Relaxed point defects in Fe3Mn2Si3 (Cmcm)

Each is one defect in a periodic cell, named by the atoms that it adds and removes. Nearby atoms may have rearranged, and its site needn't be the most stable one. Unless it was free, the lattice is the bulk crystal's, which may come from another functional.

One interstitial H atom (Fe18HMn12Si18, net moment 69 μB), relaxed in r2SCAN with the lattice free:
49
Lattice="5.8287 3.4897 4.6763 -11.6573 0 0 0 0.0091 14.0221" pbc="T T T"
Si -5.811 0.636 1.146
Fe -7.814 0.008 2.326
Fe -3.809 0.008 2.326
Mn -10.305 0.809 3.499
Mn -1.318 0.809 3.499
Fe -5.811 1.742 3.462
Si -8.125 2.064 3.511
Si -3.497 2.064 3.511
Fe -7.815 0.007 4.662
Fe -3.807 0.007 4.662
Si -5.811 0.661 5.82
Si -2.286 1.428 5.836
Si 2.321 1.428 5.836
Fe 0.017 1.773 5.837
Mn -7.155 2.684 5.845
Mn -4.468 2.684 5.845
Fe -7.812 0.005 6.999
Fe -3.811 0.005 6.999
Mn -10.302 0.809 8.172
Mn -1.321 0.809 8.172
Fe -5.811 1.725 8.175
Si -8.119 2.069 8.172
Si -3.504 2.069 8.172
Si 0.017 2.846 8.169
Fe -7.817 0.007 9.338
Fe -3.806 0.007 9.338
Si -5.811 0.651 10.509
Si -2.283 1.43 10.508
Si 2.318 1.43 10.508
Fe 0.017 1.795 10.493
Mn -7.151 2.681 10.51
Mn -4.471 2.681 10.51
Fe -5.811 1.731 12.845
Si -8.124 2.064 12.839
Si -3.498 2.064 12.839
Si 0.017 2.852 12.848
Mn -1.324 0.825 12.856
Mn 1.358 0.825 12.856
Fe -7.813 0.01 14.013
Fe -3.809 0.01 14.013
Si -2.286 1.435 15.182
Si 2.32 1.435 15.182
Fe 0.017 1.78 15.184
Mn -7.163 2.676 15.163
Mn -4.46 2.676 15.163
Fe -1.987 3.495 16.351
Fe 2.021 3.495 16.351
H -5.811 3.294 16.613
Si 0.017 2.854 17.517
